Relaxed point defects in Al5C3N (P63mc)

Each is one defect in a periodic cell, named by the atoms that it adds and removes. Nearby atoms may have rearranged, and its site needn't be the most stable one. Unless it was free, the lattice is the bulk crystal's, which may come from another functional.

Al in place of one N atom (Al71C42N13, charge +2), loosely relaxed in r2SCAN:
126
Lattice="-6.5787 -5.6973 0 -8.2234 2.8487 0 -1.6447 2.8487 -21.6823" pbc="T T T"
Al -8.229 -1.083 -20.166
Al -11.468 -0.996 -19.904
Al -9.854 1.832 -19.916
Al -6.602 1.831 -19.892
Al -3.3 1.834 -19.941
Al -13.227 1.851 -19.863
Al -8.198 4.68 -19.911
C -8.218 -2.956 -19.686
C -13.134 -0.047 -19.581
C -11.539 2.772 -19.589
C -8.229 2.789 -19.585
C -4.935 2.793 -19.596
C -9.771 -0.091 -19.332
C -6.693 -0.089 -19.328
Al -8.25 -0.6 -17.9
Al -8.247 -3.058 -17.68
Al -13.286 0.012 -17.617
Al -10.443 0.423 -17.587
Al -8.192 2.839 -17.616
Al -11.516 2.964 -17.632
Al -4.878 3.014 -17.632
Al -6.116 0.385 -17.501
N -14.82 -0.993 -17.01
N -11.64 -0.838 -16.952
N -13.069 1.946 -16.959
N -3.365 1.919 -17.011
N -9.958 2.113 -16.952
N -6.446 2.144 -16.952
Al -8.207 -0.863 -15.301
Al -14.817 -0.919 -15.149
Al -11.536 -0.906 -15.103
Al -4.908 -0.913 -15.1
Al -9.863 1.974 -15.108
Al -6.558 1.988 -15.111
Al -3.288 1.954 -15.144
C -8.22 -2.805 -14.266
C -9.864 0.041 -14.279
C -6.561 0.045 -14.272
C -13.173 0.041 -14.231
C -3.284 0.051 -14.206
C -8.215 2.888 -14.235
C -4.913 2.906 -14.221
Al -9.829 -1.856 -13.179
Al -6.605 -1.866 -13.181
Al -8.211 0.946 -13.182
Al -4.903 0.996 -13.152
Al -13.166 -1.857 -13.145
Al -11.515 0.986 -13.149
Al -9.868 3.827 -13.148
C -13.152 -1.89 -11.27
C -9.855 -1.889 -11.292
C -6.575 -1.889 -11.293
C -11.504 0.955 -11.274
C -8.216 0.954 -11.297
C -4.927 0.96 -11.274
C -1.636 0.956 -11.271
Al -11.502 -2.834 -10.891
Al -8.216 -2.839 -10.885
Al -13.158 0.012 -10.887
Al -9.858 0.006 -10.887
Al -6.573 0.008 -10.89
Al -3.283 0.008 -10.881
Al -8.217 2.849 -10.888
Al -13.153 -1.898 -9.072
Al -9.861 -1.898 -9.062
Al -6.574 -1.896 -9.064
Al -11.507 0.949 -9.064
Al -8.217 0.949 -9.057
Al -4.93 0.953 -9.066
Al -1.637 0.951 -9.068
C -11.507 -2.844 -8.757
C -8.218 -2.847 -8.754
C -13.155 0.002 -8.756
C -9.863 0.001 -8.754
C -6.575 0.001 -8.756
C -3.285 0.001 -8.756
C -8.218 2.847 -8.754
Al -11.505 -2.863 -6.824
Al -8.218 -2.863 -6.82
Al -4.931 -2.864 -6.821
Al -9.863 -0.015 -6.818
Al -6.575 -0.015 -6.821
Al -3.286 -0.015 -6.822
Al -8.218 2.835 -6.821
N -13.148 -1.919 -6.159
N -9.858 -1.921 -6.154
N -6.573 -1.921 -6.151
N -11.509 0.928 -6.153
N -8.218 0.931 -6.157
N -4.931 0.93 -6.162
N -1.642 0.93 -6.155
Al -13.143 -1.945 -4.338
Al -9.858 -1.942 -4.33
Al -6.58 -1.932 -4.326
Al -3.299 -1.946 -4.328
Al -8.224 0.919 -4.334
Al -4.934 0.909 -4.342
Al -1.657 0.905 -4.333
C -11.503 -2.89 -3.375
C -4.934 -2.894 -3.352
C -9.866 -0.043 -3.369
C -6.581 -0.039 -3.37
C -3.303 -0.037 -3.368
C -8.224 2.809 -3.375
C -8.22 -2.891 -3.342
Al -6.572 -3.872 -2.395
Al -9.887 1.848 -2.353
Al -6.559 1.854 -2.359
Al -9.9 -3.852 -2.345
Al -11.49 -1.004 -2.347
Al -4.938 -0.96 -2.344
Al -8.225 -0.948 -2.345
C -6.58 -3.88 -0.466
C -1.673 -1.025 -0.462
C -6.544 1.827 -0.468
C -9.862 -3.844 -0.42
C -11.531 -1.009 -0.43
C -8.231 -1 -0.42
C -4.941 -1.005 -0.424
Al -8.229 -2.892 -0.308
Al -4.925 -2.893 -0.275
Al -8.217 2.692 -0.113
Al -11.512 -2.899 -0.027
Al -9.894 -0.065 -0.031
Al -6.577 -0.051 -0.034
Al -3.292 -0.054 -0.034

Al in place of one N atom (Al71C42N13, charge +4), loosely relaxed in r2SCAN:
126
Lattice="-6.5787 -5.6973 0 -8.2234 2.8487 0 -1.6447 2.8487 -21.6823" pbc="T T T"
Al -9.993 1.97 -20.054
Al -8.224 -1.108 -20.032
Al -6.464 1.971 -20.05
Al -11.479 -0.906 -19.918
Al -13.23 1.897 -19.922
Al -3.301 1.893 -19.939
Al -8.192 4.673 -19.915
C -8.198 -2.939 -19.573
C -13.159 -0.005 -19.578
C -11.594 2.856 -19.6
C -4.887 2.901 -19.6
C -8.226 2.739 -19.47
C -9.789 0.036 -19.442
C -6.669 0.037 -19.433
Al -8.234 0.94 -18.728
Al -8.253 -3.01 -17.642
Al -13.192 0.011 -17.623
Al -11.477 2.862 -17.646
Al -4.923 2.867 -17.642
Al -10.176 0.036 -17.461
Al -6.244 0.066 -17.477
Al -8.191 3.022 -17.44
N -11.631 -0.991 -16.954
N -14.81 -0.873 -16.951
N -13.034 1.871 -16.955
N -9.83 1.914 -16.995
N -6.574 1.915 -16.986
N -3.318 1.882 -17.002
Al -8.233 -0.947 -15.2
Al -11.556 -0.974 -15.084
Al -4.889 -0.963 -15.086
Al -14.802 -0.899 -15.079
Al -9.862 1.914 -15.104
Al -6.568 1.914 -15.099
Al -3.292 1.906 -15.131
C -8.235 -2.829 -14.266
C -9.875 -0.002 -14.294
C -6.576 -0.007 -14.302
C -8.218 2.866 -14.272
C -13.159 0.007 -14.218
C -3.272 0.006 -14.238
C -4.933 2.842 -14.242
Al -9.841 -1.901 -13.15
Al -8.219 0.92 -13.158
Al -13.171 -1.903 -13.117
Al -6.594 -1.876 -13.139
Al -11.521 0.945 -13.124
Al -4.899 0.975 -13.136
Al -9.877 3.774 -13.137
C -13.156 -1.902 -11.254
C -9.862 -1.9 -11.279
C -6.577 -1.896 -11.271
C -11.506 0.946 -11.26
C -8.219 0.946 -11.289
C -4.929 0.948 -11.271
C -1.64 0.948 -11.27
Al -11.507 -2.846 -10.864
Al -8.22 -2.848 -10.863
Al -13.158 0.001 -10.864
Al -9.861 -0.003 -10.862
Al -6.576 0.003 -10.862
Al -3.286 -0.002 -10.859
Al -8.222 2.843 -10.863
Al -13.156 -1.902 -9.046
Al -9.865 -1.902 -9.035
Al -6.577 -1.9 -9.041
Al -11.51 0.944 -9.039
Al -8.221 0.946 -9.025
Al -4.932 0.949 -9.035
Al -1.642 0.948 -9.035
C -11.511 -2.849 -8.746
C -8.221 -2.85 -8.743
C -13.158 -0.001 -8.744
C -9.865 -0.003 -8.743
C -6.577 0 -8.744
C -3.288 -0.002 -8.744
C -8.223 2.845 -8.744
Al -11.511 -2.851 -6.812
Al -8.22 -2.85 -6.808
Al -4.934 -2.852 -6.81
Al -9.866 -0.004 -6.807
Al -6.576 -0.005 -6.808
Al -3.288 -0.004 -6.809
Al -8.221 2.847 -6.809
N -13.154 -1.904 -6.146
N -9.864 -1.907 -6.146
N -6.575 -1.904 -6.138
N -11.511 0.942 -6.145
N -8.218 0.944 -6.144
N -4.933 0.944 -6.149
N -1.642 0.945 -6.145
Al -13.158 -1.915 -4.329
Al -9.874 -1.909 -4.329
Al -6.579 -1.91 -4.317
Al -3.291 -1.919 -4.327
Al -8.218 0.945 -4.327
Al -4.933 0.943 -4.332
Al -1.655 0.942 -4.328
C -11.515 -2.856 -3.345
C -8.223 -2.854 -3.326
C -4.939 -2.857 -3.325
C -9.875 -0.012 -3.345
C -6.578 -0.008 -3.329
C -3.294 -0.001 -3.347
C -8.22 2.841 -3.343
Al -6.585 -3.832 -2.364
Al -1.649 -0.954 -2.367
Al -8.248 -0.938 -2.366
Al -4.912 -0.936 -2.366
Al -9.884 -3.789 -2.348
Al -11.521 -0.97 -2.348
Al -6.562 1.895 -2.346
C -1.648 -0.955 -0.46
C -9.861 -3.764 -0.421
C -6.585 -3.837 -0.416
C -11.56 -0.962 -0.419
C -8.255 -0.943 -0.426
C -4.911 -0.942 -0.426
C -6.556 1.86 -0.417
Al -8.214 -2.849 -0.217
Al -4.956 -2.847 -0.228
Al -6.582 -0.028 -0.191
Al -9.941 0.015 -0.106
Al -3.24 0.044 -0.107
Al -8.21 2.769 -0.124
Al -11.519 -2.855 -0.038

Al in place of one N atom (Al71C42N13, charge -2), relaxed in r2SCAN:
126
Lattice="-6.5787 -5.6973 0 -8.2234 2.8487 0 -1.6447 2.8487 -21.6823" pbc="T T T"
Al -11.543 -0.944 -19.963
Al -13.152 1.885 -19.967
Al -9.871 1.909 -19.969
Al -6.563 1.906 -19.964
Al -3.311 1.886 -19.974
Al -8.226 4.715 -19.968
C -8.231 -2.914 -19.695
C -9.919 0.022 -19.686
C -6.54 0.017 -19.682
C -13.188 -0.005 -19.638
C -11.517 2.841 -19.648
C -8.214 2.82 -19.638
C -4.926 2.862 -19.64
Al -8.232 -0.961 -19.486
Al -8.232 -3.199 -17.742
Al -13.268 -0.002 -17.663
Al -10.161 0.163 -17.728
Al -6.312 0.152 -17.72
Al -11.525 2.843 -17.672
Al -8.18 2.753 -17.662
Al -4.891 2.925 -17.665
Al -8.249 -0.979 -16.973
N -11.671 -0.887 -17.023
N -3.36 1.798 -17.026
N -13.058 1.893 -17.017
N -9.927 1.995 -17.017
N -6.457 1.989 -17.017
N -8.22 4.583 -17.023
Al -14.858 -0.896 -15.181
Al -11.427 -0.91 -15.186
Al -4.976 -0.932 -15.165
Al -9.858 1.881 -15.165
Al -6.575 1.852 -15.173
Al -3.25 1.956 -15.175
Al -8.218 -0.928 -14.779
C -13.174 0.017 -14.229
C -3.283 0.012 -14.197
C -8.214 2.84 -14.225
C -4.907 2.874 -14.23
C -8.22 -2.914 -14.028
C -9.924 0.059 -14.029
C -6.512 0.052 -14.036
Al -13.152 -1.887 -13.227
Al -9.941 -1.941 -13.108
Al -6.5 -1.949 -13.107
Al -4.9 0.948 -13.142
Al -11.512 0.98 -13.138
Al -8.216 1.053 -13.106
Al -9.88 3.785 -13.137
C -13.15 -1.896 -11.311
C -9.868 -1.897 -11.226
C -6.567 -1.902 -11.225
C -1.634 0.931 -11.232
C -11.527 0.959 -11.235
C -8.213 0.96 -11.224
C -4.909 0.965 -11.238
Al -8.22 -2.858 -10.895
Al -11.522 -2.839 -10.865
Al -13.149 -0.012 -10.863
Al -9.872 0.013 -10.897
Al -6.56 0.008 -10.898
Al -3.282 0.003 -10.857
Al -8.204 2.863 -10.862
Al -9.861 -1.894 -9.077
Al -6.579 -1.896 -9.075
Al -8.217 0.946 -9.077
Al -1.639 0.948 -9.065
Al -11.512 0.951 -9.066
Al -4.927 0.952 -9.068
Al -13.153 -1.898 -9.022
C -11.511 -2.843 -8.744
C -8.222 -2.849 -8.746
C -13.157 -0.001 -8.742
C -9.866 0.005 -8.749
C -6.572 0.003 -8.748
C -3.286 0.002 -8.736
C -8.215 2.85 -8.741
Al -11.503 -2.851 -6.814
Al -8.22 -2.849 -6.819
Al -4.93 -2.845 -6.813
Al -9.865 -0.001 -6.822
Al -6.574 0.001 -6.821
Al -3.286 -0.001 -6.813
Al -8.221 2.843 -6.812
N -13.151 -1.903 -6.18
N -9.866 -1.901 -6.178
N -6.573 -1.9 -6.179
N -11.506 0.947 -6.176
N -8.219 0.942 -6.177
N -4.928 0.948 -6.17
N -1.639 0.945 -6.178
Al -13.148 -1.913 -4.349
Al -9.871 -1.904 -4.345
Al -6.578 -1.896 -4.348
Al -3.286 -1.907 -4.344
Al -8.225 0.936 -4.344
Al -4.934 0.942 -4.336
Al -1.654 0.937 -4.347
C -8.233 -2.849 -3.455
C -4.927 -2.848 -3.455
C -8.223 2.834 -3.456
C -11.515 -2.852 -3.433
C -9.869 -0.006 -3.43
C -6.579 -0.007 -3.432
C -3.288 -0.004 -3.432
Al -9.864 -3.79 -2.359
Al -6.58 -3.799 -2.419
Al -8.226 -0.962 -2.362
Al -4.932 -0.96 -2.359
Al -11.525 -0.944 -2.361
Al -1.637 -0.944 -2.362
Al -6.59 1.9 -2.361
C -6.588 -3.806 -0.578
C -9.877 -3.795 -0.486
C -11.528 -0.954 -0.488
C -8.228 -0.961 -0.49
C -4.936 -0.961 -0.485
C -1.652 -0.952 -0.491
C -6.592 1.889 -0.489
Al -6.585 -5.654 -0.052
Al -11.529 -2.854 -0.095
Al -9.875 -0.008 -0.094
Al -6.581 -0.016 -0.096
Al -3.292 0.002 -0.096
Al -8.184 -2.883 -0.049
Al -4.991 -2.884 -0.048

Al in place of one N atom (Al71C42N13, charge +3, atomic moments summing to 0.4 μB), loosely relaxed in r2SCAN:
126
Lattice="-6.5787 -5.6973 0 -8.2234 2.8487 0 -1.6447 2.8487 -21.6823" pbc="T T T"
Al -8.223 -1.125 -20.031
Al -9.997 1.973 -20.04
Al -6.448 1.979 -20.043
Al -11.48 -0.901 -19.899
Al -13.221 1.893 -19.906
Al -3.293 1.894 -19.917
Al -8.193 4.671 -19.884
C -8.195 -2.944 -19.554
C -13.159 -0.007 -19.572
C -11.595 2.859 -19.598
C -4.875 2.909 -19.596
C -9.795 0.034 -19.478
C -6.65 0.038 -19.497
C -8.221 2.732 -19.48
Al -8.223 0.908 -18.776
Al -8.262 -2.959 -17.588
Al -13.19 0.023 -17.609
Al -11.509 2.877 -17.634
Al -4.908 2.899 -17.626
Al -6.314 0.116 -17.472
Al -10.097 0.069 -17.442
Al -8.198 2.989 -17.433
N -14.798 -0.893 -16.951
N -11.595 -0.941 -16.96
N -13.092 1.896 -16.965
N -3.333 1.878 -16.997
N -9.901 1.977 -16.968
N -6.509 1.995 -16.966
Al -8.254 -0.999 -15.275
Al -11.546 -0.962 -15.095
Al -4.914 -0.957 -15.097
Al -14.806 -0.914 -15.085
Al -9.88 1.929 -15.1
Al -6.562 1.927 -15.102
Al -3.295 1.904 -15.131
C -9.874 -0.004 -14.294
C -6.596 -0.012 -14.313
C -8.221 2.861 -14.26
C -8.234 -2.862 -14.224
C -13.163 0.006 -14.219
C -3.294 0.005 -14.219
C -4.928 2.852 -14.225
Al -9.843 -1.904 -13.155
Al -6.614 -1.883 -13.153
Al -8.225 0.9 -13.188
Al -13.169 -1.9 -13.126
Al -11.534 0.949 -13.135
Al -4.899 0.97 -13.142
Al -9.878 3.79 -13.132
C -13.158 -1.904 -11.258
C -9.864 -1.903 -11.277
C -6.579 -1.899 -11.277
C -11.509 0.942 -11.266
C -8.221 0.941 -11.306
C -4.932 0.945 -11.272
C -1.642 0.943 -11.261
Al -8.221 -2.851 -10.87
Al -13.161 -0.001 -10.873
Al -9.862 -0.004 -10.873
Al -6.58 0 -10.874
Al -3.289 -0.006 -10.865
Al -8.224 2.835 -10.876
Al -4.931 2.849 -10.872
Al -13.159 -1.905 -9.056
Al -1.642 0.943 -9.051
Al -9.866 -1.905 -9.046
Al -6.579 -1.903 -9.049
Al -11.512 0.941 -9.047
Al -8.222 0.942 -9.033
Al -4.934 0.946 -9.045
C -11.512 -2.852 -8.749
C -8.222 -2.854 -8.745
C -13.16 -0.004 -8.747
C -9.867 -0.005 -8.746
C -6.579 -0.004 -8.747
C -3.29 -0.006 -8.746
C -8.224 2.84 -8.747
Al -11.51 -2.854 -6.814
Al -8.219 -2.855 -6.811
Al -4.933 -2.856 -6.812
Al -9.865 -0.008 -6.81
Al -6.575 -0.009 -6.811
Al -3.287 -0.007 -6.811
Al -8.22 2.843 -6.812
N -4.932 0.94 -6.15
N -13.153 -1.908 -6.149
N -9.863 -1.91 -6.148
N -6.574 -1.908 -6.142
N -11.509 0.939 -6.148
N -8.217 0.94 -6.147
N -1.64 0.942 -6.146
Al -13.156 -1.918 -4.329
Al -9.869 -1.91 -4.328
Al -6.576 -1.914 -4.317
Al -3.29 -1.92 -4.327
Al -8.215 0.939 -4.326
Al -4.93 0.939 -4.33
Al -1.648 0.941 -4.325
C -11.512 -2.859 -3.354
C -9.87 -0.014 -3.354
C -3.29 -0.004 -3.355
C -8.215 2.838 -3.35
C -8.218 -2.856 -3.335
C -4.936 -2.86 -3.337
C -6.575 -0.013 -3.338
Al -6.576 -3.831 -2.353
Al -1.645 -0.957 -2.365
Al -8.242 -0.943 -2.356
Al -4.909 -0.942 -2.357
Al -9.877 -3.788 -2.344
Al -11.521 -0.971 -2.344
Al -6.557 1.887 -2.341
C -1.644 -0.957 -0.463
C -9.858 -3.764 -0.426
C -6.579 -3.841 -0.414
C -11.555 -0.967 -0.427
C -8.251 -0.943 -0.423
C -4.904 -0.94 -0.426
C -6.552 1.855 -0.418
Al -8.21 -2.85 -0.171
Al -4.947 -2.847 -0.164
Al -6.577 -0.031 -0.157
Al -9.942 0.013 -0.097
Al -3.23 0.048 -0.097
Al -8.204 2.761 -0.112
Al -11.516 -2.858 -0.03

Al in place of one N atom (Al71C42N13, charge +1, atomic moments summing to 0.3 μB), loosely relaxed in r2SCAN:
126
Lattice="-6.5787 -5.6973 0 -8.2234 2.8487 0 -1.6447 2.8487 -21.6823" pbc="T T T"
Al -8.225 -1.072 -20.156
Al -11.476 -0.988 -19.881
Al -9.861 1.83 -19.885
Al -6.598 1.825 -19.867
Al -3.305 1.839 -19.924
Al -13.221 1.854 -19.857
Al -8.204 4.681 -19.897
C -8.221 -2.951 -19.67
C -13.144 -0.045 -19.585
C -11.537 2.781 -19.596
C -8.228 2.788 -19.582
C -4.94 2.799 -19.595
C -9.783 -0.088 -19.374
C -6.681 -0.089 -19.357
Al -8.245 -0.669 -17.88
Al -8.246 -3.085 -17.654
Al -13.269 0.005 -17.616
Al -8.189 2.818 -17.609
Al -11.512 2.922 -17.633
Al -4.888 2.979 -17.626
Al -10.329 0.32 -17.493
Al -6.167 0.291 -17.452
N -14.814 -1.019 -17.011
N -11.671 -0.867 -16.955
N -13.028 1.915 -16.956
N -3.367 1.883 -17.01
N -9.944 2.099 -16.956
N -6.447 2.096 -16.956
Al -8.208 -0.835 -15.415
Al -14.817 -0.913 -15.155
Al -11.538 -0.911 -15.109
Al -4.903 -0.919 -15.101
Al -9.862 1.974 -15.112
Al -6.557 1.977 -15.115
Al -3.29 1.952 -15.149
C -8.223 -2.801 -14.27
C -9.877 0.053 -14.254
C -13.175 0.04 -14.223
C -6.553 0.053 -14.246
C -3.281 0.053 -14.197
C -8.213 2.889 -14.228
C -4.915 2.905 -14.219
Al -13.169 -1.855 -13.155
Al -6.616 -1.851 -13.2
Al -9.821 -1.844 -13.202
Al -8.212 0.94 -13.193
Al -11.503 0.985 -13.152
Al -4.912 0.993 -13.155
Al -9.87 3.834 -13.157
C -13.151 -1.883 -11.274
C -9.855 -1.882 -11.303
C -6.577 -1.882 -11.302
C -11.507 0.963 -11.271
C -8.217 0.96 -11.299
C -4.925 0.968 -11.272
C -1.635 0.963 -11.274
Al -11.5 -2.827 -10.903
Al -8.217 -2.832 -10.896
Al -13.16 0.02 -10.9
Al -9.86 0.012 -10.897
Al -6.573 0.015 -10.9
Al -3.283 0.016 -10.887
Al -8.217 2.856 -10.899
Al -13.152 -1.89 -9.081
Al -9.86 -1.89 -9.072
Al -6.576 -1.888 -9.073
Al -11.509 0.956 -9.076
Al -8.218 0.955 -9.07
Al -4.929 0.962 -9.078
Al -1.636 0.957 -9.074
C -11.506 -2.836 -8.761
C -8.218 -2.84 -8.759
C -13.157 0.01 -8.76
C -9.864 0.008 -8.758
C -6.574 0.009 -8.76
C -3.285 0.009 -8.758
C -8.217 2.854 -8.759
Al -11.505 -2.855 -6.827
Al -8.218 -2.856 -6.824
Al -4.932 -2.857 -6.825
Al -9.864 -0.008 -6.822
Al -6.575 -0.007 -6.825
Al -3.286 -0.009 -6.825
Al -8.219 2.841 -6.824
N -13.15 -1.913 -6.161
N -9.859 -1.914 -6.158
N -6.574 -1.913 -6.155
N -11.511 0.934 -6.156
N -8.218 0.938 -6.159
N -4.93 0.937 -6.165
N -1.642 0.937 -6.158
Al -13.148 -1.938 -4.334
Al -9.859 -1.935 -4.33
Al -6.58 -1.926 -4.326
Al -3.301 -1.941 -4.328
Al -8.225 0.922 -4.332
Al -4.933 0.916 -4.341
Al -1.656 0.914 -4.331
C -11.505 -2.884 -3.384
C -8.22 -2.885 -3.359
C -4.938 -2.889 -3.363
C -9.868 -0.037 -3.379
C -6.58 -0.033 -3.38
C -3.302 -0.032 -3.379
C -8.226 2.815 -3.379
Al -6.58 -3.859 -2.38
Al -6.56 1.857 -2.353
Al -9.893 -3.842 -2.341
Al -11.493 -0.998 -2.344
Al -8.225 -0.953 -2.339
Al -4.939 -0.957 -2.34
Al -9.89 1.854 -2.349
C -6.582 -3.872 -0.459
C -1.677 -1.018 -0.462
C -6.551 1.827 -0.467
C -9.869 -3.841 -0.428
C -11.527 -1.006 -0.436
C -8.231 -0.995 -0.428
C -4.941 -1 -0.431
Al -8.239 -2.885 -0.225
Al -4.92 -2.887 -0.227
Al -8.221 2.698 -0.102
Al -11.516 -2.898 -0.021
Al -9.889 -0.061 -0.023
Al -6.579 -0.055 -0.022
Al -3.298 -0.047 -0.024

Al in place of one N atom (Al71C42N13, charge -1, atomic moments summing to 0.4 μB), loosely relaxed in r2SCAN:
126
Lattice="-6.5787 -5.6973 0 -8.2234 2.8487 0 -1.6447 2.8487 -21.6823" pbc="T T T"
Al -11.541 -0.951 -19.982
Al -13.151 1.883 -19.978
Al -9.866 1.923 -19.991
Al -6.568 1.92 -19.989
Al -3.311 1.884 -19.99
Al -8.219 4.721 -19.977
C -8.229 -2.917 -19.698
C -9.914 0.024 -19.682
C -6.538 0.025 -19.685
Al -8.224 -0.965 -19.563
C -13.178 -0.004 -19.629
C -11.519 2.84 -19.638
C -8.216 2.83 -19.634
C -4.925 2.86 -19.636
Al -8.253 -3.173 -17.751
Al -10.186 0.228 -17.771
Al -6.319 0.226 -17.752
Al -13.258 0.004 -17.662
Al -8.185 2.785 -17.665
Al -11.547 2.861 -17.67
Al -4.887 2.94 -17.668
N -11.609 -0.87 -17.016
Al -8.244 -0.94 -17.007
N -3.364 1.818 -17.02
N -13.121 1.913 -17.015
N -9.941 2 -17.016
N -6.466 2.023 -17.017
N -8.225 4.631 -17.018
Al -14.849 -0.936 -15.164
Al -11.471 -0.911 -15.162
Al -4.959 -0.927 -15.152
Al -9.863 1.878 -15.16
Al -6.572 1.857 -15.172
Al -3.259 1.931 -15.164
Al -8.216 -0.947 -14.781
C -13.173 0.008 -14.233
C -3.284 0.001 -14.203
C -8.216 2.829 -14.23
C -4.911 2.865 -14.23
C -8.217 -2.924 -14.055
C -9.924 0.036 -14.07
C -6.512 0.035 -14.069
Al -13.152 -1.901 -13.208
Al -9.946 -1.95 -13.102
Al -6.496 -1.964 -13.1
Al -4.91 0.937 -13.134
Al -11.505 0.968 -13.131
Al -8.213 1.041 -13.106
Al -9.883 3.784 -13.126
C -13.15 -1.902 -11.304
C -9.869 -1.904 -11.227
C -6.566 -1.909 -11.225
C -1.635 0.928 -11.231
C -11.521 0.952 -11.238
C -8.213 0.954 -11.229
C -4.913 0.957 -11.238
Al -8.219 -2.861 -10.883
Al -13.146 -0.017 -10.854
Al -9.868 0.005 -10.883
Al -6.563 0 -10.886
Al -3.284 -0.003 -10.851
Al -8.206 2.857 -10.853
Al -4.943 2.85 -10.855
Al -9.86 -1.9 -9.065
Al -6.576 -1.902 -9.065
Al -11.509 0.947 -9.055
Al -8.216 0.943 -9.066
Al -4.927 0.947 -9.057
Al -1.639 0.943 -9.055
Al -13.152 -1.903 -9.013
C -8.22 -2.853 -8.745
C -11.509 -2.849 -8.742
C -13.154 -0.006 -8.741
C -9.864 0 -8.747
C -6.571 -0.003 -8.747
C -3.285 -0.003 -8.735
C -8.215 2.845 -8.74
Al -11.503 -2.853 -6.811
Al -8.218 -2.852 -6.816
Al -4.929 -2.849 -6.809
Al -9.863 -0.004 -6.818
Al -6.573 -0.003 -6.818
Al -3.285 -0.003 -6.811
Al -8.22 2.841 -6.809
N -13.15 -1.905 -6.176
N -9.864 -1.904 -6.175
N -6.572 -1.903 -6.175
N -11.505 0.945 -6.173
N -8.218 0.94 -6.174
N -4.928 0.945 -6.17
N -1.639 0.942 -6.173
Al -13.151 -1.913 -4.346
Al -9.869 -1.906 -4.344
Al -6.578 -1.9 -4.345
Al -3.286 -1.91 -4.342
Al -8.223 0.936 -4.343
Al -4.934 0.94 -4.337
Al -1.651 0.938 -4.344
C -11.514 -2.853 -3.426
C -8.23 -2.85 -3.438
C -4.928 -2.851 -3.44
C -9.867 -0.007 -3.421
C -6.579 -0.009 -3.422
C -3.288 -0.005 -3.424
C -8.223 2.835 -3.441
Al -9.864 -3.792 -2.362
Al -6.579 -3.801 -2.401
Al -8.225 -0.961 -2.363
Al -4.931 -0.96 -2.363
Al -11.523 -0.948 -2.364
Al -1.638 -0.947 -2.366
Al -6.587 1.9 -2.366
C -9.873 -3.793 -0.482
C -6.584 -3.807 -0.548
C -11.526 -0.956 -0.486
C -8.227 -0.958 -0.483
C -4.933 -0.956 -0.484
C -1.65 -0.954 -0.49
C -6.586 1.891 -0.489
Al -6.582 -5.667 -0.061
Al -11.526 -2.853 -0.106
Al -8.187 -2.877 -0.063
Al -4.979 -2.876 -0.061
Al -9.878 -0.009 -0.106
Al -6.578 -0.01 -0.109
Al -3.287 0.003 -0.109
